Relaxed point defects in KCuSe (P63/mmc)

Each is one defect in a periodic cell, named by the atoms that it adds and removes. Nearby atoms may have rearranged, and its site needn't be the most stable one. Unless it was free, the lattice is the bulk crystal's, which may come from another functional.

One K vacancy (Cu20K19Se20), relaxed in r2SCAN:
59
Lattice="-8.3133 7.1995 0 -6.235 -3.5998 -9.654 -6.235 -3.5998 9.654" pbc="T T T"
Se -8.323 -2.391 -7.16
Cu -10.389 -1.192 -7.223
Se -10.404 1.206 -7.248
Cu -12.504 2.419 -7.222
K -10.385 -3.611 -4.828
K -6.238 -3.6 -4.803
K -12.465 0.005 -4.815
K -8.308 0.005 -4.815
K -10.387 3.593 -4.829
Se -12.471 -4.793 -2.493
Se -2.082 -1.203 -2.488
Se -8.33 -4.809 -2.39
Cu -12.473 -2.409 -2.434
Cu -8.318 -2.406 -2.391
Cu -4.147 -2.392 -2.426
Se -14.552 -1.205 -2.398
Se -10.393 -1.198 -2.397
Se -6.235 -1.196 -2.389
Cu -18.743 1.175 -2.427
Cu -14.559 1.196 -2.392
Cu -10.384 1.209 -2.395
Cu -6.229 1.211 -2.39
Se -12.47 2.401 -2.389
Se -8.308 2.416 -2.405
Cu -8.31 4.841 -2.432
K -14.503 -3.696 -0.003
K -10.457 -3.707 0.001
K -6.235 -3.6 0
K -16.743 -0.014 -0.001
K -12.477 -0.008 -0.004
K -8.306 0.008 0.004
K -4.04 0.014 0.001
K -10.326 3.707 -0.001
K -6.28 3.696 0.003
Cu -12.474 -4.841 2.432
Se -12.475 -2.416 2.405
Se -8.313 -2.401 2.389
Se -4.14 -2.391 2.39
Cu -14.554 -1.211 2.39
Cu -10.399 -1.209 2.395
Cu -6.225 -1.196 2.392
Cu -2.04 -1.175 2.427
Se -14.548 1.196 2.389
Se -10.391 1.198 2.397
Se -6.232 1.205 2.398
Cu -16.636 2.392 2.426
Cu -12.465 2.406 2.391
Cu -8.31 2.409 2.434
Se -10.388 -5.997 2.488
Se -8.312 4.793 2.493
K -10.396 -3.593 4.829
K -6.232 -3.599 4.803
K -12.475 -0.005 4.815
K -8.318 -0.005 4.815
K -10.398 3.611 4.828
Cu -8.28 -2.419 7.222
Se -10.379 -1.206 7.248
Cu -10.394 1.192 7.223
Se -12.461 2.391 7.16
